Relaxed structures from a DFT study of an adlayer of atomic Ir on Ir(111)

They can include metastable forms and reference structures, such as a clean host or a free molecule. Learned potentials proposed many of the starting structures, and made any amorphous part.

A slab (Ir104), relaxed in rev-vdW-DF2 with the first 64 atoms held:
104
Lattice="10.9144 0 0 -5.4572 9.4522 0 0 0 27.5" pbc="T T F"
Ir 1.364 0.788 6
Ir 4.093 0.788 6
Ir 6.822 0.788 6
Ir 9.55 0.788 6
Ir 0 3.151 6
Ir 2.729 3.151 6
Ir 5.457 3.151 6
Ir 8.186 3.151 6
Ir -1.364 5.514 6
Ir 1.364 5.514 6
Ir 4.093 5.514 6
Ir 6.822 5.514 6
Ir -2.729 7.877 6
Ir 0 7.877 6
Ir 2.729 7.877 6
Ir 5.457 7.877 6
Ir 0 0 8.228
Ir 2.729 0 8.228
Ir 5.457 0 8.228
Ir 8.186 0 8.228
Ir -1.364 2.363 8.228
Ir 1.364 2.363 8.228
Ir 4.093 2.363 8.228
Ir 6.822 2.363 8.228
Ir -2.729 4.726 8.228
Ir 0 4.726 8.228
Ir 2.729 4.726 8.228
Ir 5.457 4.726 8.228
Ir -4.093 7.089 8.228
Ir -1.364 7.089 8.228
Ir 1.364 7.089 8.228
Ir 4.093 7.089 8.228
Ir 0 1.575 10.456
Ir 2.729 1.575 10.456
Ir 5.457 1.575 10.456
Ir 8.186 1.575 10.456
Ir -1.364 3.938 10.456
Ir 1.364 3.938 10.456
Ir 4.093 3.938 10.456
Ir 6.822 3.938 10.456
Ir -2.729 6.301 10.456
Ir 0 6.301 10.456
Ir 2.729 6.301 10.456
Ir 5.457 6.301 10.456
Ir -4.093 8.665 10.456
Ir -1.364 8.665 10.456
Ir 1.364 8.665 10.456
Ir 4.093 8.665 10.456
Ir 1.364 0.788 12.684
Ir 4.093 0.788 12.684
Ir 6.822 0.788 12.684
Ir 9.55 0.788 12.684
Ir 0 3.151 12.684
Ir 2.729 3.151 12.684
Ir 5.457 3.151 12.684
Ir 8.186 3.151 12.684
Ir -1.364 5.514 12.684
Ir 1.364 5.514 12.684
Ir 4.093 5.514 12.684
Ir 6.822 5.514 12.684
Ir -2.729 7.877 12.684
Ir 0 7.877 12.684
Ir 2.729 7.877 12.684
Ir 5.457 7.877 12.684
Ir 5.462 0.003 14.907
Ir 8.191 -0.001 14.91
Ir 1.373 2.353 14.893
Ir 4.097 2.373 14.928
Ir 6.825 2.374 14.927
Ir 9.545 2.351 14.894
Ir 0.004 4.726 14.896
Ir 2.744 4.725 14.913
Ir 5.459 4.731 14.921
Ir 8.18 4.722 14.91
Ir -1.366 7.086 14.905
Ir 1.374 7.087 14.903
Ir 4.102 7.083 14.921
Ir 6.818 7.082 14.928
Ir -2.726 9.448 14.911
Ir 5.459 9.437 14.92
Ir 0.005 1.564 17.082
Ir 5.463 1.623 17.091
Ir -1.335 3.916 17.072
Ir 1.347 3.919 17.074
Ir 0.009 6.245 17.129
Ir -2.685 6.253 17.128
Ir 2.704 6.253 17.13
Ir 5.46 6.354 17.118
Ir -1.397 8.645 17.082
Ir 1.419 8.638 17.074
Ir 2.687 1.59 17.162
Ir 8.243 1.589 17.179
Ir 4.025 3.922 17.19
Ir 6.899 3.926 17.196
Ir -4.109 8.696 17.161
Ir 4.126 8.697 17.165
Ir 4.16 0.753 19.203
Ir 6.768 0.756 19.201
Ir 5.477 3.161 19.231
Ir 4.194 5.635 19.216
Ir 6.722 5.666 19.211
Ir -2.602 7.726 19.216
Ir 2.643 7.745 19.216
Ir 0.013 7.954 19.2

A slab (Ir104), relaxed in rev-vdW-DF2 with the first 64 atoms held:
104
Lattice="10.9144 0 0 -5.4572 9.4522 0 0 0 27.5" pbc="T T F"
Ir 1.364 0.788 6
Ir 4.093 0.788 6
Ir 6.822 0.788 6
Ir 9.55 0.788 6
Ir 0 3.151 6
Ir 2.729 3.151 6
Ir 5.457 3.151 6
Ir 8.186 3.151 6
Ir -1.364 5.514 6
Ir 1.364 5.514 6
Ir 4.093 5.514 6
Ir 6.822 5.514 6
Ir -2.729 7.877 6
Ir 0 7.877 6
Ir 2.729 7.877 6
Ir 5.457 7.877 6
Ir 0 0 8.228
Ir 2.729 0 8.228
Ir 5.457 0 8.228
Ir 8.186 0 8.228
Ir -1.364 2.363 8.228
Ir 1.364 2.363 8.228
Ir 4.093 2.363 8.228
Ir 6.822 2.363 8.228
Ir -2.729 4.726 8.228
Ir 0 4.726 8.228
Ir 2.729 4.726 8.228
Ir 5.457 4.726 8.228
Ir -4.093 7.089 8.228
Ir -1.364 7.089 8.228
Ir 1.364 7.089 8.228
Ir 4.093 7.089 8.228
Ir 0 1.575 10.456
Ir 2.729 1.575 10.456
Ir 5.457 1.575 10.456
Ir 8.186 1.575 10.456
Ir -1.364 3.938 10.456
Ir 1.364 3.938 10.456
Ir 4.093 3.938 10.456
Ir 6.822 3.938 10.456
Ir -2.729 6.301 10.456
Ir 0 6.301 10.456
Ir 2.729 6.301 10.456
Ir 5.457 6.301 10.456
Ir -4.093 8.665 10.456
Ir -1.364 8.665 10.456
Ir 1.364 8.665 10.456
Ir 4.093 8.665 10.456
Ir 1.364 0.788 12.684
Ir 4.093 0.788 12.684
Ir 6.822 0.788 12.684
Ir 9.55 0.788 12.684
Ir 0 3.151 12.684
Ir 2.729 3.151 12.684
Ir 5.457 3.151 12.684
Ir 8.186 3.151 12.684
Ir -1.364 5.514 12.684
Ir 1.364 5.514 12.684
Ir 4.093 5.514 12.684
Ir 6.822 5.514 12.684
Ir -2.729 7.877 12.684
Ir 0 7.877 12.684
Ir 2.729 7.877 12.684
Ir 5.457 7.877 12.684
Ir 0.003 0.011 14.905
Ir 2.731 0.011 14.906
Ir 5.46 0.012 14.906
Ir 8.189 0.012 14.906
Ir 1.365 2.355 14.927
Ir 4.094 2.354 14.927
Ir 6.822 2.354 14.927
Ir 9.551 2.354 14.927
Ir -0.001 4.721 14.9
Ir 2.728 4.721 14.9
Ir 5.456 4.721 14.9
Ir 8.185 4.721 14.9
Ir -1.366 7.079 14.917
Ir 1.362 7.079 14.918
Ir 4.091 7.079 14.917
Ir 6.819 7.079 14.918
Ir -1.364 3.969 17.056
Ir 1.365 3.969 17.056
Ir 4.094 3.969 17.056
Ir 6.822 3.969 17.056
Ir -1.358 8.65 17.087
Ir 4.099 8.65 17.087
Ir -4.087 8.65 17.087
Ir 1.37 8.65 17.087
Ir 0.003 1.491 17.18
Ir 2.732 1.491 17.18
Ir 5.46 1.491 17.18
Ir 8.189 1.491 17.18
Ir -2.725 6.383 17.172
Ir 0.003 6.383 17.173
Ir 2.732 6.383 17.172
Ir 5.46 6.382 17.172
Ir -1.363 2.507 19.219
Ir 1.365 2.506 19.218
Ir 4.094 2.506 19.218
Ir 6.823 2.506 19.218
Ir 0 4.709 19.204
Ir 2.728 4.709 19.204
Ir 5.458 4.708 19.205
Ir 8.184 4.708 19.204

A slab (Ir104), relaxed in rev-vdW-DF2 with the first 64 atoms held:
104
Lattice="10.9144 0 0 -5.4572 9.4522 0 0 0 27.5" pbc="T T F"
Ir 1.364 0.788 6
Ir 4.093 0.788 6
Ir 6.822 0.788 6
Ir 9.55 0.788 6
Ir 0 3.151 6
Ir 2.729 3.151 6
Ir 5.457 3.151 6
Ir 8.186 3.151 6
Ir -1.364 5.514 6
Ir 1.364 5.514 6
Ir 4.093 5.514 6
Ir 6.822 5.514 6
Ir -2.729 7.877 6
Ir 0 7.877 6
Ir 2.729 7.877 6
Ir 5.457 7.877 6
Ir 0 0 8.228
Ir 2.729 0 8.228
Ir 5.457 0 8.228
Ir 8.186 0 8.228
Ir -1.364 2.363 8.228
Ir 1.364 2.363 8.228
Ir 4.093 2.363 8.228
Ir 6.822 2.363 8.228
Ir -2.729 4.726 8.228
Ir 0 4.726 8.228
Ir 2.729 4.726 8.228
Ir 5.457 4.726 8.228
Ir -4.093 7.089 8.228
Ir -1.364 7.089 8.228
Ir 1.364 7.089 8.228
Ir 4.093 7.089 8.228
Ir 0 1.575 10.456
Ir 2.729 1.575 10.456
Ir 5.457 1.575 10.456
Ir 8.186 1.575 10.456
Ir -1.364 3.938 10.456
Ir 1.364 3.938 10.456
Ir 4.093 3.938 10.456
Ir 6.822 3.938 10.456
Ir -2.729 6.301 10.456
Ir 0 6.301 10.456
Ir 2.729 6.301 10.456
Ir 5.457 6.301 10.456
Ir -4.093 8.665 10.456
Ir -1.364 8.665 10.456
Ir 1.364 8.665 10.456
Ir 4.093 8.665 10.456
Ir 1.364 0.788 12.684
Ir 4.093 0.788 12.684
Ir 6.822 0.788 12.684
Ir 9.55 0.788 12.684
Ir 0 3.151 12.684
Ir 2.729 3.151 12.684
Ir 5.457 3.151 12.684
Ir 8.186 3.151 12.684
Ir -1.364 5.514 12.684
Ir 1.364 5.514 12.684
Ir 4.093 5.514 12.684
Ir 6.822 5.514 12.684
Ir -2.729 7.877 12.684
Ir 0 7.877 12.684
Ir 2.729 7.877 12.684
Ir 5.457 7.877 12.684
Ir 8.189 0.001 14.898
Ir 1.354 2.354 14.907
Ir 4.097 2.366 14.91
Ir 6.824 2.363 14.896
Ir 9.547 2.357 14.91
Ir -2.723 4.725 14.927
Ir -0.008 4.717 14.91
Ir 2.731 4.725 14.918
Ir 5.455 4.725 14.914
Ir -4.083 7.09 14.917
Ir -1.365 7.086 14.903
Ir 1.372 7.087 14.911
Ir 4.093 7.083 14.914
Ir -5.451 9.448 14.929
Ir -2.729 9.446 14.904
Ir 0.003 9.449 14.925
Ir 8.139 1.541 17.1
Ir 2.722 1.584 17.086
Ir 5.424 1.562 17.137
Ir 1.342 3.917 17.083
Ir 6.85 3.924 17.086
Ir -2.641 6.287 17.135
Ir 0.012 6.28 17.091
Ir 5.491 6.31 17.059
Ir 1.346 8.636 17.137
Ir -4.052 8.727 17.139
Ir 4.103 8.679 17.083
Ir 0.024 1.594 17.163
Ir -1.323 3.934 17.158
Ir 4.032 3.901 17.18
Ir 2.669 6.256 17.18
Ir -1.35 8.662 17.162
Ir 9.374 0.797 19.212
Ir 8.112 2.986 19.211
Ir 5.528 3.315 19.243
Ir 6.924 5.473 19.239
Ir 4.251 5.598 19.204
Ir -2.903 7.771 19.222
Ir 2.914 7.846 19.243
Ir 5.477 7.973 19.24

A slab (Ir106), relaxed in rev-vdW-DF2 with the first 64 atoms held:
106
Lattice="10.9144 0 0 -5.4572 9.4522 0 0 0 27.5" pbc="T T F"
Ir 1.364 0.788 6
Ir 4.093 0.788 6
Ir 6.822 0.788 6
Ir 9.55 0.788 6
Ir 0 3.151 6
Ir 2.729 3.151 6
Ir 5.457 3.151 6
Ir 8.186 3.151 6
Ir -1.364 5.514 6
Ir 1.364 5.514 6
Ir 4.093 5.514 6
Ir 6.822 5.514 6
Ir -2.729 7.877 6
Ir 0 7.877 6
Ir 2.729 7.877 6
Ir 5.457 7.877 6
Ir 0 0 8.228
Ir 2.729 0 8.228
Ir 5.457 0 8.228
Ir 8.186 0 8.228
Ir -1.364 2.363 8.228
Ir 1.364 2.363 8.228
Ir 4.093 2.363 8.228
Ir 6.822 2.363 8.228
Ir -2.729 4.726 8.228
Ir 0 4.726 8.228
Ir 2.729 4.726 8.228
Ir 5.457 4.726 8.228
Ir -4.093 7.089 8.228
Ir -1.364 7.089 8.228
Ir 1.364 7.089 8.228
Ir 4.093 7.089 8.228
Ir 0 1.575 10.456
Ir 2.729 1.575 10.456
Ir 5.457 1.575 10.456
Ir 8.186 1.575 10.456
Ir -1.364 3.938 10.456
Ir 1.364 3.938 10.456
Ir 4.093 3.938 10.456
Ir 6.822 3.938 10.456
Ir -2.729 6.301 10.456
Ir 0 6.301 10.456
Ir 2.729 6.301 10.456
Ir 5.457 6.301 10.456
Ir -4.093 8.665 10.456
Ir -1.364 8.665 10.456
Ir 1.364 8.665 10.456
Ir 4.093 8.665 10.456
Ir 1.364 0.788 12.684
Ir 4.093 0.788 12.684
Ir 6.822 0.788 12.684
Ir 9.55 0.788 12.684
Ir 0 3.151 12.684
Ir 2.729 3.151 12.684
Ir 5.457 3.151 12.684
Ir 8.186 3.151 12.684
Ir -1.364 5.514 12.684
Ir 1.364 5.514 12.684
Ir 4.093 5.514 12.684
Ir 6.822 5.514 12.684
Ir -2.729 7.877 12.684
Ir 0 7.877 12.684
Ir 2.729 7.877 12.684
Ir 5.457 7.877 12.684
Ir 0.006 0.001 14.933
Ir 8.193 0.003 14.904
Ir -1.364 2.365 14.915
Ir 1.367 2.354 14.906
Ir 4.097 2.367 14.915
Ir 6.82 2.366 14.911
Ir -2.721 4.731 14.933
Ir -0.003 4.716 14.893
Ir 2.736 4.726 14.916
Ir 5.458 4.732 14.919
Ir -4.087 7.094 14.93
Ir -1.368 7.087 14.907
Ir 1.375 7.089 14.915
Ir 4.096 7.088 14.919
Ir -2.731 9.448 14.898
Ir 0.005 9.445 14.913
Ir 2.711 1.598 17.141
Ir 5.418 1.556 17.118
Ir 8.206 1.579 17.082
Ir 1.344 3.916 17.083
Ir 6.835 3.955 17.097
Ir 0.007 6.268 17.081
Ir 5.487 6.308 17.086
Ir -1.343 8.62 17.131
Ir 1.36 8.599 17.147
Ir -4.068 8.725 17.134
Ir 4.119 8.674 17.091
Ir 0.036 1.602 17.17
Ir -1.323 3.941 17.182
Ir 4.032 3.927 17.168
Ir -2.649 6.284 17.195
Ir 2.678 6.251 17.188
Ir 4.176 0.63 19.236
Ir 9.432 0.779 19.24
Ir 8.056 3.067 19.236
Ir 4.228 5.586 19.237
Ir 2.855 7.89 19.248
Ir -2.84 7.988 19.227
Ir 6.786 0.773 19.253
Ir 5.43 3.153 19.259
Ir 6.853 5.475 19.269
Ir 5.486 7.908 19.26

A slab (Ir106), relaxed in rev-vdW-DF2 with the first 64 atoms held:
106
Lattice="10.9144 0 0 -5.4572 9.4522 0 0 0 27.5" pbc="T T F"
Ir 1.364 0.788 6
Ir 4.093 0.788 6
Ir 6.822 0.788 6
Ir 9.55 0.788 6
Ir 0 3.151 6
Ir 2.729 3.151 6
Ir 5.457 3.151 6
Ir 8.186 3.151 6
Ir -1.364 5.514 6
Ir 1.364 5.514 6
Ir 4.093 5.514 6
Ir 6.822 5.514 6
Ir -2.729 7.877 6
Ir 0 7.877 6
Ir 2.729 7.877 6
Ir 5.457 7.877 6
Ir 0 0 8.228
Ir 2.729 0 8.228
Ir 5.457 0 8.228
Ir 8.186 0 8.228
Ir -1.364 2.363 8.228
Ir 1.364 2.363 8.228
Ir 4.093 2.363 8.228
Ir 6.822 2.363 8.228
Ir -2.729 4.726 8.228
Ir 0 4.726 8.228
Ir 2.729 4.726 8.228
Ir 5.457 4.726 8.228
Ir -4.093 7.089 8.228
Ir -1.364 7.089 8.228
Ir 1.364 7.089 8.228
Ir 4.093 7.089 8.228
Ir 0 1.575 10.456
Ir 2.729 1.575 10.456
Ir 5.457 1.575 10.456
Ir 8.186 1.575 10.456
Ir -1.364 3.938 10.456
Ir 1.364 3.938 10.456
Ir 4.093 3.938 10.456
Ir 6.822 3.938 10.456
Ir -2.729 6.301 10.456
Ir 0 6.301 10.456
Ir 2.729 6.301 10.456
Ir 5.457 6.301 10.456
Ir -4.093 8.665 10.456
Ir -1.364 8.665 10.456
Ir 1.364 8.665 10.456
Ir 4.093 8.665 10.456
Ir 1.364 0.788 12.684
Ir 4.093 0.788 12.684
Ir 6.822 0.788 12.684
Ir 9.55 0.788 12.684
Ir 0 3.151 12.684
Ir 2.729 3.151 12.684
Ir 5.457 3.151 12.684
Ir 8.186 3.151 12.684
Ir -1.364 5.514 12.684
Ir 1.364 5.514 12.684
Ir 4.093 5.514 12.684
Ir 6.822 5.514 12.684
Ir -2.729 7.877 12.684
Ir 0 7.877 12.684
Ir 2.729 7.877 12.684
Ir 5.457 7.877 12.684
Ir 5.461 0.004 14.908
Ir 1.367 2.355 14.909
Ir 4.092 2.368 14.917
Ir 6.824 2.367 14.907
Ir 9.553 2.351 14.906
Ir 0.005 4.728 14.894
Ir 2.736 4.731 14.925
Ir 5.465 4.73 14.915
Ir 8.186 4.722 14.908
Ir -1.361 7.082 14.912
Ir 1.373 7.09 14.911
Ir 4.095 7.086 14.935
Ir 6.817 7.084 14.936
Ir -2.724 9.449 14.908
Ir 2.736 9.447 14.909
Ir 5.456 9.448 14.921
Ir 2.703 1.631 17.143
Ir 5.456 1.625 17.108
Ir 8.224 1.589 17.147
Ir -1.333 3.915 17.083
Ir 1.345 3.945 17.091
Ir 5.447 6.288 17.094
Ir -1.357 8.631 17.082
Ir -4.088 8.665 17.088
Ir 1.411 8.65 17.103
Ir -0.003 1.598 17.178
Ir 4.035 3.935 17.178
Ir 6.903 3.915 17.165
Ir -2.668 6.239 17.155
Ir 0.002 6.255 17.152
Ir 2.671 6.252 17.173
Ir 4.099 8.721 17.172
Ir 1.451 0.637 19.232
Ir 4.082 0.77 19.235
Ir 6.722 0.787 19.243
Ir 5.525 3.179 19.232
Ir 6.74 5.556 19.234
Ir 2.718 7.848 19.233
Ir 0.009 7.967 19.231
Ir 4.163 5.636 19.264
Ir -2.664 7.823 19.253
Ir 5.521 7.89 19.266

A slab (Ir106), relaxed in rev-vdW-DF2 with the first 64 atoms held:
106
Lattice="10.9144 0 0 -5.4572 9.4522 0 0 0 27.5" pbc="T T F"
Ir 1.364 0.788 6
Ir 4.093 0.788 6
Ir 6.822 0.788 6
Ir 9.55 0.788 6
Ir 0 3.151 6
Ir 2.729 3.151 6
Ir 5.457 3.151 6
Ir 8.186 3.151 6
Ir -1.364 5.514 6
Ir 1.364 5.514 6
Ir 4.093 5.514 6
Ir 6.822 5.514 6
Ir -2.729 7.877 6
Ir 0 7.877 6
Ir 2.729 7.877 6
Ir 5.457 7.877 6
Ir 0 0 8.228
Ir 2.729 0 8.228
Ir 5.457 0 8.228
Ir 8.186 0 8.228
Ir -1.364 2.363 8.228
Ir 1.364 2.363 8.228
Ir 4.093 2.363 8.228
Ir 6.822 2.363 8.228
Ir -2.729 4.726 8.228
Ir 0 4.726 8.228
Ir 2.729 4.726 8.228
Ir 5.457 4.726 8.228
Ir -4.093 7.089 8.228
Ir -1.364 7.089 8.228
Ir 1.364 7.089 8.228
Ir 4.093 7.089 8.228
Ir 0 1.575 10.456
Ir 2.729 1.575 10.456
Ir 5.457 1.575 10.456
Ir 8.186 1.575 10.456
Ir -1.364 3.938 10.456
Ir 1.364 3.938 10.456
Ir 4.093 3.938 10.456
Ir 6.822 3.938 10.456
Ir -2.729 6.301 10.456
Ir 0 6.301 10.456
Ir 2.729 6.301 10.456
Ir 5.457 6.301 10.456
Ir -4.093 8.665 10.456
Ir -1.364 8.665 10.456
Ir 1.364 8.665 10.456
Ir 4.093 8.665 10.456
Ir 1.364 0.788 12.684
Ir 4.093 0.788 12.684
Ir 6.822 0.788 12.684
Ir 9.55 0.788 12.684
Ir 0 3.151 12.684
Ir 2.729 3.151 12.684
Ir 5.457 3.151 12.684
Ir 8.186 3.151 12.684
Ir -1.364 5.514 12.684
Ir 1.364 5.514 12.684
Ir 4.093 5.514 12.684
Ir 6.822 5.514 12.684
Ir -2.729 7.877 12.684
Ir 0 7.877 12.684
Ir 2.729 7.877 12.684
Ir 5.457 7.877 12.684
Ir 0.006 0.004 14.912
Ir 2.738 0.004 14.907
Ir 8.182 0.002 14.903
Ir -1.354 2.358 14.918
Ir 1.366 2.36 14.913
Ir 4.094 2.362 14.929
Ir 6.83 2.365 14.913
Ir -2.73 4.726 14.907
Ir 0.004 4.724 14.931
Ir 2.732 4.726 14.913
Ir 5.458 4.716 14.907
Ir -1.365 7.09 14.907
Ir 1.374 7.083 14.918
Ir 4.092 7.082 14.912
Ir 6.814 7.093 14.91
Ir 0.002 9.443 14.913
Ir 2.789 1.558 17.137
Ir 5.477 1.564 17.097
Ir -1.365 3.918 17.087
Ir 1.384 3.927 17.075
Ir 4.138 3.894 17.137
Ir 6.803 3.895 17.149
Ir -2.755 6.317 17.089
Ir 0.017 6.312 17.087
Ir 5.434 6.321 17.145
Ir -4.121 8.675 17.145
Ir -1.336 8.702 17.149
Ir 4.066 8.68 17.079
Ir -0.034 1.523 17.192
Ir 8.174 1.548 17.172
Ir 2.757 6.357 17.192
Ir 1.381 8.688 17.172
Ir 1.517 0.82 19.225
Ir 2.614 3.217 19.249
Ir 8.259 3.281 19.234
Ir 4.141 5.365 19.225
Ir 6.783 5.519 19.238
Ir -0.077 7.748 19.234
Ir -2.752 7.908 19.238
Ir -0.013 3.195 19.255
Ir -1.398 5.533 19.288
Ir 1.32 5.503 19.255

A slab (Ir106), relaxed in rev-vdW-DF2 with the first 64 atoms held:
106
Lattice="10.9144 0 0 -5.4572 9.4522 0 0 0 27.5" pbc="T T F"
Ir 1.364 0.788 6
Ir 4.093 0.788 6
Ir 6.822 0.788 6
Ir 9.55 0.788 6
Ir 0 3.151 6
Ir 2.729 3.151 6
Ir 5.457 3.151 6
Ir 8.186 3.151 6
Ir -1.364 5.514 6
Ir 1.364 5.514 6
Ir 4.093 5.514 6
Ir 6.822 5.514 6
Ir -2.729 7.877 6
Ir 0 7.877 6
Ir 2.729 7.877 6
Ir 5.457 7.877 6
Ir 0 0 8.228
Ir 2.729 0 8.228
Ir 5.457 0 8.228
Ir 8.186 0 8.228
Ir -1.364 2.363 8.228
Ir 1.364 2.363 8.228
Ir 4.093 2.363 8.228
Ir 6.822 2.363 8.228
Ir -2.729 4.726 8.228
Ir 0 4.726 8.228
Ir 2.729 4.726 8.228
Ir 5.457 4.726 8.228
Ir -4.093 7.089 8.228
Ir -1.364 7.089 8.228
Ir 1.364 7.089 8.228
Ir 4.093 7.089 8.228
Ir 0 1.575 10.456
Ir 2.729 1.575 10.456
Ir 5.457 1.575 10.456
Ir 8.186 1.575 10.456
Ir -1.364 3.938 10.456
Ir 1.364 3.938 10.456
Ir 4.093 3.938 10.456
Ir 6.822 3.938 10.456
Ir -2.729 6.301 10.456
Ir 0 6.301 10.456
Ir 2.729 6.301 10.456
Ir 5.457 6.301 10.456
Ir -4.093 8.665 10.456
Ir -1.364 8.665 10.456
Ir 1.364 8.665 10.456
Ir 4.093 8.665 10.456
Ir 1.364 0.788 12.684
Ir 4.093 0.788 12.684
Ir 6.822 0.788 12.684
Ir 9.55 0.788 12.684
Ir 0 3.151 12.684
Ir 2.729 3.151 12.684
Ir 5.457 3.151 12.684
Ir 8.186 3.151 12.684
Ir -1.364 5.514 12.684
Ir 1.364 5.514 12.684
Ir 4.093 5.514 12.684
Ir 6.822 5.514 12.684
Ir -2.729 7.877 12.684
Ir 0 7.877 12.684
Ir 2.729 7.877 12.684
Ir 5.457 7.877 12.684
Ir 0.008 0.002 14.922
Ir 5.463 0.005 14.906
Ir -1.36 2.355 14.911
Ir 1.364 2.357 14.914
Ir 4.09 2.366 14.909
Ir 6.83 2.359 14.926
Ir -0.002 4.738 14.905
Ir 2.733 4.733 14.915
Ir 5.461 4.723 14.904
Ir 8.181 4.718 14.92
Ir -1.362 7.087 14.917
Ir 1.368 7.093 14.906
Ir 4.1 7.084 14.93
Ir 6.826 7.078 14.931
Ir -2.72 9.447 14.904
Ir 2.733 9.446 14.903
Ir 2.711 1.613 17.135
Ir 5.478 1.605 17.146
Ir -1.338 3.943 17.1
Ir 4.03 3.93 17.13
Ir 1.345 3.95 17.082
Ir 2.668 6.268 17.146
Ir 5.468 6.266 17.081
Ir -4.062 8.647 17.08
Ir -1.334 8.65 17.125
Ir 1.386 8.696 17.113
Ir 4.099 8.656 17.084
Ir 0.01 1.648 17.193
Ir 8.228 1.573 17.157
Ir 6.893 3.887 17.209
Ir -2.673 6.239 17.171
Ir 0.003 6.276 17.157
Ir 1.397 0.643 19.238
Ir 9.661 0.622 19.241
Ir 4.106 0.817 19.249
Ir 5.264 3.212 19.221
Ir 4.137 5.598 19.234
Ir 2.673 7.888 19.249
Ir 0.112 8.051 19.228
Ir 6.756 5.568 19.254
Ir 5.484 7.83 19.272
Ir -2.674 7.864 19.261

A slab (Ir108), relaxed in rev-vdW-DF2 with the first 64 atoms held:
108
Lattice="10.9144 0 0 -5.4572 9.4522 0 0 0 27.5" pbc="T T F"
Ir 1.364 0.788 6
Ir 4.093 0.788 6
Ir 6.822 0.788 6
Ir 9.55 0.788 6
Ir 0 3.151 6
Ir 2.729 3.151 6
Ir 5.457 3.151 6
Ir 8.186 3.151 6
Ir -1.364 5.514 6
Ir 1.364 5.514 6
Ir 4.093 5.514 6
Ir 6.822 5.514 6
Ir -2.729 7.877 6
Ir 0 7.877 6
Ir 2.729 7.877 6
Ir 5.457 7.877 6
Ir 0 0 8.228
Ir 2.729 0 8.228
Ir 5.457 0 8.228
Ir 8.186 0 8.228
Ir -1.364 2.363 8.228
Ir 1.364 2.363 8.228
Ir 4.093 2.363 8.228
Ir 6.822 2.363 8.228
Ir -2.729 4.726 8.228
Ir 0 4.726 8.228
Ir 2.729 4.726 8.228
Ir 5.457 4.726 8.228
Ir -4.093 7.089 8.228
Ir -1.364 7.089 8.228
Ir 1.364 7.089 8.228
Ir 4.093 7.089 8.228
Ir 0 1.575 10.456
Ir 2.729 1.575 10.456
Ir 5.457 1.575 10.456
Ir 8.186 1.575 10.456
Ir -1.364 3.938 10.456
Ir 1.364 3.938 10.456
Ir 4.093 3.938 10.456
Ir 6.822 3.938 10.456
Ir -2.729 6.301 10.456
Ir 0 6.301 10.456
Ir 2.729 6.301 10.456
Ir 5.457 6.301 10.456
Ir -4.093 8.665 10.456
Ir -1.364 8.665 10.456
Ir 1.364 8.665 10.456
Ir 4.093 8.665 10.456
Ir 1.364 0.788 12.684
Ir 4.093 0.788 12.684
Ir 6.822 0.788 12.684
Ir 9.55 0.788 12.684
Ir 0 3.151 12.684
Ir 2.729 3.151 12.684
Ir 5.457 3.151 12.684
Ir 8.186 3.151 12.684
Ir -1.364 5.514 12.684
Ir 1.364 5.514 12.684
Ir 4.093 5.514 12.684
Ir 6.822 5.514 12.684
Ir -2.729 7.877 12.684
Ir 0 7.877 12.684
Ir 2.729 7.877 12.684
Ir 5.457 7.877 12.684
Ir 0.008 0.001 14.921
Ir -1.358 2.358 14.915
Ir 1.364 2.356 14.913
Ir 4.088 2.366 14.918
Ir 6.823 2.363 14.914
Ir -2.721 4.726 14.915
Ir -0.003 4.728 14.902
Ir 2.734 4.73 14.913
Ir 5.466 4.727 14.908
Ir -4.087 7.086 14.94
Ir -1.36 7.083 14.915
Ir 1.372 7.086 14.915
Ir 4.096 7.081 14.921
Ir -2.725 9.445 14.908
Ir 0.001 9.45 14.914
Ir 2.732 9.45 14.912
Ir 5.428 1.592 17.111
Ir 8.223 1.572 17.105
Ir 6.846 3.945 17.107
Ir 1.343 3.951 17.087
Ir 5.469 6.287 17.096
Ir -1.358 8.64 17.107
Ir 1.386 8.634 17.105
Ir -4.075 8.662 17.096
Ir 4.115 8.652 17.095
Ir 0.024 1.629 17.188
Ir 2.705 1.625 17.169
Ir -1.328 3.947 17.163
Ir 4.038 3.934 17.169
Ir -2.664 6.265 17.183
Ir 0.011 6.265 17.163
Ir 2.694 6.254 17.188
Ir 1.348 0.666 19.261
Ir 4.099 0.782 19.273
Ir 6.81 0.794 19.296
Ir 9.536 0.765 19.267
Ir 5.466 3.148 19.273
Ir 8.099 3.08 19.254
Ir 6.818 5.484 19.271
Ir 4.19 5.589 19.261
Ir -2.704 7.895 19.271
Ir 2.741 7.901 19.267
Ir 5.493 7.856 19.284
Ir 0.018 7.988 19.254
